Relaxed structures: amorphous Al58Hf25Sr11Zr6 oxynitride with 43% N

A learned potential made each cell by melting and quenching, and DFT then relaxed it at 0 K.

A cell of the glass, with its volume free (Al25Hf11N25O33Sr5Zr3), relaxed in r2SCAN+rVV10:
102
Lattice="10.9063 0 0 0 10.9063 0 0 0 10.9063" pbc="T T T"
O 10.432 2.937 0.05
N 5.149 4.105 0.155
N 10.7 5.444 0.251
O 6.521 6.563 0.406
Hf 6.936 8.785 0.439
Al 9.9 10.436 0.357
N 0.109 8.988 0.646
Hf 10.042 7.274 1.038
O 8.018 4.17 1.061
Al 0.285 1.737 1.241
O 4.985 8.684 1.195
N 4.674 1.347 1.367
Hf 3.57 3.214 1.443
Al 9.825 4.179 1.427
Sr 4.251 6.422 1.467
Al 3.112 0.427 1.662
Al 7.599 5.836 1.749
O 9.878 0.574 1.837
Zr 6.649 1.232 1.929
O 8.113 7.796 1.925
N 6.897 10.197 1.997
N 1.903 1.655 2.161
O 9.318 5.621 2.437
O 10.667 3.05 2.629
N 2.86 4.696 2.667
O 3.313 10.059 2.857
O 6.558 5.337 3.105
O 10.441 7.916 3.114
Zr 5.233 9.632 3.185
O 7.746 2.428 3.28
Sr 0.958 9.803 3.275
Al 8.81 8.475 3.5
Al 1.255 2.389 3.733
O 5.051 3.085 3.718
O 5.213 7.721 3.756
Zr 9.3 1.142 3.946
Al 6.717 3.711 3.867
O 5.584 0.525 4.149
Al 3.659 4.227 4.209
Sr 0.099 5.799 4.2
N 8.727 10.108 4.33
O 0.324 1.032 4.511
O 8.085 7.403 4.703
Hf 6.25 6.465 4.846
Al 4.47 1.717 4.977
N 2.722 2.741 4.987
O 10.853 3.646 5.446
N 4.568 5.305 5.413
O 7.117 4.365 5.466
O 1.699 9.33 5.553
O 8.579 1.31 5.841
Hf 7.522 10.453 6.069
O 5.782 9.291 6.161
O 5.424 2.541 6.336
O 4.044 0.489 6.354
O 10.105 6.728 6.371
Al 8.519 7.45 6.439
Hf 1.504 3.49 6.54
Al 5.655 4.265 6.559
Sr 10.815 10.65 6.697
Hf 3.132 9.611 6.756
N 1.915 5.467 6.854
Al 3.708 5.909 6.903
Sr 8.893 3.477 7.025
N 6.842 6.66 7.002
N 8.619 9.138 7.234
Al 5.141 1.288 7.538
Al 0.453 6.404 7.52
Al 5.762 8.126 7.478
N 3.912 7.677 7.589
O 6.695 0.512 7.857
N 4.869 4.86 8.142
N 2.006 10.43 8.207
N 0.912 2.627 8.375
O 10.537 5.139 8.493
O 9.052 1.563 8.603
O 1.099 7.648 8.644
N 4.315 1.928 9.016
Al 2.773 7.133 8.98
Al 8.376 8.691 9.003
O 6.51 8.181 9.133
Hf 6.427 5.962 9.18
N 7.814 4.555 9.29
Al 7.718 0.691 9.369
Hf 2.34 1.287 9.38
Al 10.469 1.899 9.472
Al 4.072 3.875 9.568
O 2.764 5.517 9.692
Al 9.335 5.573 9.737
Hf 1.09 4.38 9.929
Hf 1.364 9.448 10.022
N 8.896 7.306 10.089
N 8.386 10.073 10.231
O 5.52 10.314 10.153
N 0.336 0.536 10.384
O 3.072 8.139 10.359
Al 5.193 1.147 10.467
N 2.503 3.083 10.614
N 6.96 1.73 10.711
Al 6.946 3.572 10.691
Al 4.148 9.459 10.778
N 2.84 10.69 10.887

A cell of the glass, with its volume free (Al27Hf11N25O34Sr5Zr2), relaxed in r2SCAN+rVV10:
104
Lattice="10.995 0 0 0 10.995 0 0 0 10.995" pbc="T T T"
O 10.276 5.324 0.023
Al 1.531 1.922 0.083
O 1.577 6.999 0.148
Hf 6.288 2.068 0.25
N 1.778 3.692 0.331
Al 3.665 4.062 0.329
N 6.878 4.017 0.418
Al 3.362 7.123 0.395
Al 0.961 5.336 0.47
Hf 10.338 0.223 0.76
O 5.256 0.304 0.841
N 0.5 9.511 1.031
Sr 3.068 10.35 1.254
O 6.369 6.581 1.539
O 9.722 2.095 1.744
N 1.252 1.26 1.758
Al 6.051 4.817 1.924
O 3.804 7.894 1.899
O 7.166 1.364 2.027
N 4.331 4.15 2.054
Sr 9.05 5.602 2.105
Hf 0.46 3.169 2.245
O 0.644 5.241 2.208
Al 6.106 10.977 2.332
Al 5.512 7.825 2.437
N 6.778 9.27 2.511
Al 8.716 1.137 2.81
Al 0.18 9.523 2.839
N 9.536 10.475 2.808
O 3.749 1.343 3.188
Al 3.696 3.148 3.397
Al 8.499 9.029 3.436
Al 2.01 1.09 3.516
N 7.097 4.681 3.546
Sr 2.207 6.491 3.615
O 1.479 10.389 3.733
N 1.742 3.009 3.865
O 9.996 3.762 3.871
N 8.457 7.25 4.014
N 0.145 8.13 4.018
O 5.663 10.966 4.095
N 5.464 7.63 4.206
O 8.376 1.618 4.437
Al 6.848 6.36 4.422
Al 6.221 9.348 4.559
Hf 8.219 3.627 4.825
N 4.783 3.121 4.959
Al 0.44 3.682 5.014
O 8.052 9.856 5.091
Al 1.183 9.153 5.233
Hf 4.578 1.172 5.273
O 2.862 8.553 5.291
Hf 10.116 6.9 5.36
O 2.626 0.913 5.45
N 0.593 5.383 5.558
O 3.34 5.73 5.767
Hf 9.287 0.56 5.965
O 10.933 2.226 6.042
Hf 4.435 7.631 6.031
O 8.806 5.081 6.099
N 6.063 5.995 6.174
N 0.128 10.476 6.269
Al 1.181 0.969 6.382
Zr 4.677 4.411 6.484
N 5.868 9.245 6.468
N 0.589 7.806 6.707
Al 7.716 9.206 6.782
O 8.288 2.32 6.854
Hf 1.649 6.135 7.133
N 8.798 7.752 7.096
N 5.387 1.277 7.342
Hf 7.643 6.09 7.399
N 8.732 10.541 7.664
O 3.362 3.584 7.816
Hf 10.492 9.02 7.832
Al 5.402 10.404 7.822
Al 6.857 2.309 7.88
N 3.444 7.3 7.909
O 1.728 1.349 7.975
O 6.35 3.987 8.208
O 3.714 10.404 8.243
Sr 10.367 3.104 8.487
O 0.394 5.398 8.539
Zr 3.694 1.818 8.645
Al 2.994 8.889 8.779
O 8.54 5.187 9.066
O 6.496 9.988 9.125
O 6.343 6.525 9.186
N 1.228 9.376 9.156
Al 1.288 0.21 9.272
Al 4.553 6.751 9.269
Al 7.967 10.948 9.28
O 7.346 1.641 9.499
Al 10.049 6.043 9.481
O 10.114 7.799 9.708
Al 6.845 4.843 9.797
N 0.041 1.249 10.107
O 3.987 8.35 10.224
O 2.678 0.832 10.258
O 4.529 2.693 10.344
N 4.008 5.653 10.562
Al 0.555 8.411 10.636
O 8.721 10.439 10.749
Sr 7.128 8.502 10.914

A cell of the glass, with its volume free (Al25Hf11N25O33Sr5Zr3), relaxed in r2SCAN+rVV10:
102
Lattice="10.9046 0 0 0 10.9046 0 0 0 10.9046" pbc="T T T"
N 4.959 0.901 0.136
N 4.369 3.959 0.131
Hf 8.909 4.172 0.143
Zr 9.737 7.266 0.103
N 0.378 8.615 0.265
Al 3.019 0.576 0.495
Al 10.88 1.892 0.487
Sr 7.758 0.732 0.706
Al 2.109 9.012 0.757
Hf 2.236 3.521 0.956
O 7.243 5.4 0.95
Al 4.738 7.598 1.036
O 8.722 8.945 0.973
N 5.775 9.11 1.033
O 10.181 0.493 1.209
Al 4.798 2.404 1.176
Al 5.572 4.867 1.289
N 9.786 5.746 1.505
Al 10.31 9.683 1.482
O 8.29 2.892 1.637
O 3.014 7.775 1.565
O 0.278 3.249 1.653
O 2.376 10.427 1.798
N 3.222 2.093 2.093
Al 7.277 8.949 2.063
N 4.981 6.268 2.264
Al 8.133 6.011 2.391
N 5.628 3.402 2.485
N 2.291 4.784 2.635
Al 0.34 5.05 2.704
Al 7.338 3.37 3.073
O 0.72 6.809 3.081
O 10.767 9.59 3.145
N 7.518 7.551 3.2
Sr 4.64 10.48 3.234
N 7.536 10.296 3.32
Sr 1.059 0.947 3.397
Zr 2.84 6.804 3.374
Hf 3.809 3.646 3.678
N 8.043 4.913 3.899
Hf 5.765 6.76 4.063
Al 0.206 8.181 4.11
O 4.501 8.212 4.064
Al 8.211 0.635 4.448
N 10.703 4.621 4.517
N 7.475 2.297 4.574
Al 8.083 8.892 4.656
N 4.326 5.35 4.761
Al 9.366 5.957 4.772
O 9.988 1.58 4.904
N 1.879 8.129 4.904
O 3.065 0.184 5.101
O 2.14 2.949 5.075
N 9.57 7.754 5.092
O 4.58 2.39 5.199
Hf 9.111 3.399 5.357
Al 1.169 4.295 5.714
Al 2.212 9.72 5.738
Al 6.192 2.427 5.878
N 8.532 10.497 5.933
Al 3.122 1.725 5.964
O 0.649 10.374 6.02
O 6.968 8.289 6.068
Al 10.163 0.391 6.257
O 2.174 5.664 6.37
Al 4.007 5.442 6.542
O 8.95 5.403 6.452
Al 1.69 7.389 6.579
O 6.359 3.924 6.824
O 6.128 1.046 6.964
Hf 9.12 7.509 7.19
O 8.742 2.934 7.3
O 0.488 3.905 7.336
O 4.576 6.969 7.283
O 2.511 8.916 7.319
N 0.162 7.306 7.541
Al 6.106 7.773 7.54
O 2.719 1.765 7.668
Zr 7.288 10.416 7.659
O 10.54 1.057 7.902
O 4.061 4.38 7.947
Hf 7.729 4.696 8.001
O 7.298 6.653 8.126
O 8.898 9.103 8.353
Hf 0.523 5.559 8.598
N 5.638 9.26 8.636
Al 9.136 1.907 8.674
Sr 0.474 9.678 8.728
Hf 1.206 2.463 8.814
Sr 5.234 2.344 8.862
Hf 3.687 8.315 8.864
O 2.28 6.77 8.967
O 7.865 0.78 9.123
N 9.596 5.749 9.531
Hf 3.562 5.238 9.614
O 7.4 3.703 9.693
N 1.728 4.289 9.856
N 10.034 2.695 10.011
O 4.547 6.939 10.281
N 3.21 9.71 10.276
Al 5.139 10.025 10.476
N 1.66 1.577 10.633

A cell of the glass, with its volume free (Al25Hf11N25O32Sr4Zr3), relaxed in r2SCAN+rVV10:
100
Lattice="10.8398 0 0 0 10.8398 0 0 0 10.8398" pbc="T T T"
O 2.162 4.478 0.101
Al 6.598 8.585 0.068
Hf 4.044 0.312 0.316
O 7.936 9.938 0.263
Hf 7.334 3.357 0.534
Sr 9.258 6.15 0.482
O 8.494 1.635 0.724
O 2.186 10.727 0.832
Al 1.621 9.037 0.946
O 0.738 6.326 1.392
O 7.397 7.765 1.397
N 10.622 8.961 1.446
Al 1.621 4.88 1.684
Al 3.796 6.806 1.663
N 7.426 4.817 1.91
O 2.862 8.247 1.94
Sr 0.245 1.217 2.038
Hf 6.854 0.381 2.142
N 4.762 0.588 2.151
O 3.13 5.372 2.455
O 0.761 3.76 2.658
Al 7.026 6.547 2.663
O 5.215 6.694 2.667
Al 0.259 7.375 2.736
Zr 8.805 9.004 2.857
N 9.313 6.958 2.978
O 9.016 0.367 3.069
N 6.789 2.05 3.223
N 6.892 9.677 3.534
Sr 4.332 9.184 3.744
Hf 4.625 1.893 3.762
Zr 7.221 4.086 3.879
Al 4.174 5.564 3.948
N 2.718 2.373 4.147
Al 1.614 3.811 4.189
O 5.084 4.014 4.249
O 0.832 0.225 4.346
Al 8.279 1.445 4.301
N 1.115 7.828 4.323
N 7.214 6.155 4.565
N 8.789 3.133 4.734
Al 9.003 6.793 4.779
O 2.516 5.136 4.924
N 9.248 8.784 4.994
N 4.353 6.908 5.227
Al 1.508 1.557 5.261
N 4.793 0.65 5.382
Hf 0.345 9.447 5.394
Al 7.563 9.552 5.423
O 0.638 3.127 5.538
Hf 2.403 7.075 5.777
N 7.784 0.565 5.887
Al 9.919 3.927 5.902
N 10.007 5.78 5.943
Al 6.06 6.831 5.916
O 2.663 9.173 6.051
Sr 3.898 3.686 6.476
Al 6.164 1.092 6.58
N 6.861 8.347 6.674
O 2.397 1.333 6.82
Hf 3.72 10.625 6.929
N 10.514 0.378 6.963
Al 8.964 1.415 7.091
O 5.943 5.564 7.332
N 6.197 2.725 7.396
O 0.309 8.658 7.427
O 1.524 6.376 7.535
N 9.317 3.217 7.568
Hf 10.27 6.704 7.681
O 5.266 0.445 8.077
Hf 7.47 4.175 8.135
O 8.339 6.054 8.159
Al 7.549 7.691 8.249
Al 9.696 9.978 8.189
Hf 1.029 0.958 8.416
O 3.826 7.273 8.443
O 8.425 0.495 8.607
O 2.564 10.343 8.659
O 3.388 4.566 8.757
Al 1.274 9.151 8.898
Al 5.472 2.13 9.048
Al 10.275 3.719 9.103
N 9.07 8.413 9.068
Hf 5.11 5.76 9.171
N 0.92 2.712 9.332
O 10.817 5.471 9.281
Zr 2.02 6.097 9.5
O 6.458 7.332 9.635
N 0.034 10.355 9.63
O 3.802 2.021 9.842
Al 2.588 3.281 9.771
N 6.11 4.008 9.804
Al 3.823 8.229 9.936
O 8.794 3.931 10.109
Al 7.876 0.668 10.231
N 1.936 8.094 10.166
O 6.25 1.342 10.51
Al 9.744 9.3 10.653
O 4.022 6.555 10.795
N 4.96 9.385 10.752

A cell of the glass, with its volume free (Al25Hf11N25O33Sr5Zr3), relaxed in r2SCAN+rVV10:
102
Lattice="10.8993 0 0 0 10.8993 0 0 0 10.8993" pbc="T T T"
Zr 10.751 8.878 0.136
N 9.141 7.369 0.171
O 2.642 3.706 0.278
N 10.639 4.835 0.345
Hf 2.854 8.057 0.365
O 5.29 2.604 0.561
O 5.017 5.416 0.57
Al 9.465 0.353 0.745
Al 1.386 2.288 0.735
N 1.692 9.624 0.71
N 10.461 1.947 1.027
Al 3.425 4.962 1.276
O 2.238 6.301 1.335
Al 5.531 8.743 1.37
O 5.921 10.477 1.421
Hf 6.82 1.568 1.56
N 2.584 1.319 1.836
N 8.002 3.253 1.753
Al 0.609 5.549 1.771
N 6.826 7.545 1.842
N 9.976 9.665 1.861
N 3.837 9.019 2.107
Al 4.036 2.438 2.197
Hf 8.823 7.824 2.239
Al 9.416 2.386 2.504
O 8.616 0.759 2.609
Zr 1.895 10.419 2.588
N 3.863 4.139 2.847
Sr 6.367 4.937 2.77
O 10.316 6.477 2.755
Al 4.867 10.541 3.02
N 5.377 1.501 3.112
O 0.892 4.419 3.086
Al 9.657 10.386 3.52
O 3.352 10.717 4.04
O 9.977 2.851 4.08
N 8.696 8.974 4.149
O 5.77 9.664 4.267
N 0.281 0.123 4.412
Hf 10.214 4.991 4.384
N 8.132 5.815 4.37
Hf 2.634 4.387 4.5
O 2.335 6.335 4.492
Sr 3.957 8.127 4.748
Al 6.078 1.638 4.782
O 2.056 2.359 4.823
Al 0.344 1.906 4.923
O 1.62 8.703 4.959
Al 8.67 7.41 5.103
Al 7.283 9.715 5.067
O 7.517 0.621 5.195
Al 3.181 1.085 5.226
O 6.746 3.216 5.225
O 10.309 6.899 5.533
Al 1.162 7.112 5.541
Al 7.606 4.664 5.665
O 0.755 4.63 5.752
Al 1.115 10.059 5.875
N 4.762 1.435 6.015
N 3.97 4.53 6.138
O 7.383 8.162 6.187
O 9.114 4.042 6.271
O 2.513 0.108 6.601
Hf 8.506 1.853 6.602
O 10.652 2.034 6.571
O 6.86 5.381 7.079
O 1.808 6.942 7.192
Hf 5.152 3.108 7.267
Al 6.353 7.123 7.262
N 4.596 7.385 7.431
Al 4.164 0.492 7.518
O 0.56 9.373 7.46
Hf 10.768 4.162 7.632
Hf 3.389 5.651 7.633
N 8.555 0.158 7.706
N 7.003 2.39 7.929
Sr 9.125 8.658 8.153
O 1.813 4.275 8.398
N 9.75 5.737 8.446
Al 1.568 8.211 8.397
Sr 0.218 0.774 8.534
N 5.359 10.336 8.468
N 3.963 1.989 8.554
Al 7.947 5.494 8.55
Al 4.748 8.645 8.8
Hf 7.064 0.629 8.895
N 7.182 7.278 8.857
O 9.865 2.89 8.955
O 4.526 4.461 8.971
O 3.006 8.905 9.22
Al 2.754 3.119 9.395
N 0.957 7.429 9.943
O 1.737 1.75 9.995
N 7.377 4.685 10.146
Al 10.422 6.229 10.081
O 9.938 10.375 10.105
Al 5.607 4.101 10.396
Sr 3.703 0.317 10.553
O 5.027 8.17 10.599
O 7.899 0.925 10.806
Hf 9.214 3.537 10.795
Zr 6.992 6.751 10.771

A cell of the glass, with its volume free (Al27Hf11N25O34Sr5Zr2), relaxed in r2SCAN+rVV10:
104
Lattice="10.9723 0 0 0 10.9723 0 0 0 10.9723" pbc="T T T"
N 1.87 8.944 0.107
Hf 10.523 4.578 0.209
Zr 8.342 6.795 0.522
O 0.107 0.476 1.051
O 10.399 7.695 1.094
Hf 5.686 3.629 1.171
O 5.61 10.275 1.225
Al 2.29 2.888 1.297
Al 4.675 0.958 1.381
Al 10.173 1.96 1.437
N 4.61 7.13 1.532
Sr 9.273 9.914 1.483
O 2.853 1.141 1.637
Zr 1.71 10.294 1.636
O 0.548 3.162 1.714
O 9.362 5.242 1.662
N 3.535 4.041 2.069
Al 4.945 8.811 2.118
O 7.85 7.545 2.377
Al 3.481 5.937 2.473
N 6.85 4.46 2.619
N 5.504 2.006 2.673
Al 0.236 7.347 2.724
O 3.449 9.584 2.674
N 8.956 1.849 2.783
N 1.956 6.762 3.032
N 0.737 9.228 3.157
Hf 8.279 5.802 3.591
Al 2.399 8.454 3.653
O 5.875 8.905 3.701
Hf 7.234 2.807 3.772
Al 7.691 8.579 3.841
N 10.163 6.451 3.935
N 8.943 9.839 3.935
Sr 0.205 4.018 4.019
Hf 4.141 3.545 4.053
Al 9.156 0.669 4.175
N 4.194 5.617 4.301
Sr 5.097 0.269 4.642
Al 10.677 9.658 4.698
O 2.434 2.696 4.82
O 8.462 4.216 4.907
N 7.453 7.18 5.04
Hf 5.275 7.275 4.97
N 10.818 0.625 5.083
O 7.761 1.139 5.219
N 3.336 8.116 5.2
O 2.674 10.798 5.196
N 5.67 3.002 5.321
Al 2.759 6.299 5.369
Al 1.663 1.181 5.451
Al 10.772 6.722 5.634
O 1.199 5.609 5.682
N 0.042 8.469 6.044
Al 3.103 9.536 6.331
O 10.503 3.258 6.385
Al 9.066 4.229 6.61
Al 10.528 1.519 6.695
Al 7.484 7.905 6.729
Al 7.673 0.635 6.914
O 9.844 5.826 6.937
O 3.468 5.773 6.958
N 5.61 7.769 6.993
O 4.532 10.434 6.961
O 1.28 1.532 7.185
N 7.551 9.785 7.218
Hf 5.916 3.358 7.288
Sr 1.809 3.987 7.388
O 9.133 1.299 7.727
Al 0.486 8.869 7.743
Al 5.777 9.459 7.743
O 2.282 8.964 7.814
N 7.916 3.802 7.941
Al 4.703 6.473 7.947
N 6.44 1.477 8.006
O 8.23 7.529 8.246
O 4.052 2.901 8.304
O 5.83 5.193 8.312
O 10.619 10.33 8.296
Al 9.659 6.553 8.547
Hf 8.889 9.519 8.904
Hf 4.68 0.897 8.992
N 10.724 7.894 9.128
O 2.892 0.106 9.421
Hf 8.095 2.1 9.43
Al 7.323 4.939 9.385
O 4.116 7.195 9.467
N 5.308 9.85 9.488
Sr 0.761 1.043 9.603
Hf 3.242 9.116 9.603
N 9.148 5.481 9.934
Al 3.789 3.313 10.019
N 8.089 0.12 10.133
O 2.113 3.064 10.473
O 7.08 3.497 10.523
O 6.651 6.183 10.608
O 9.842 2.594 10.693
O 4.525 4.721 10.692
Al 0.628 7.571 10.716
Al 6.658 10.04 10.694
N 4.832 1.915 10.791
O 0.988 5.831 10.776
O 7.884 8.68 10.775
Al 4.906 6.43 10.87
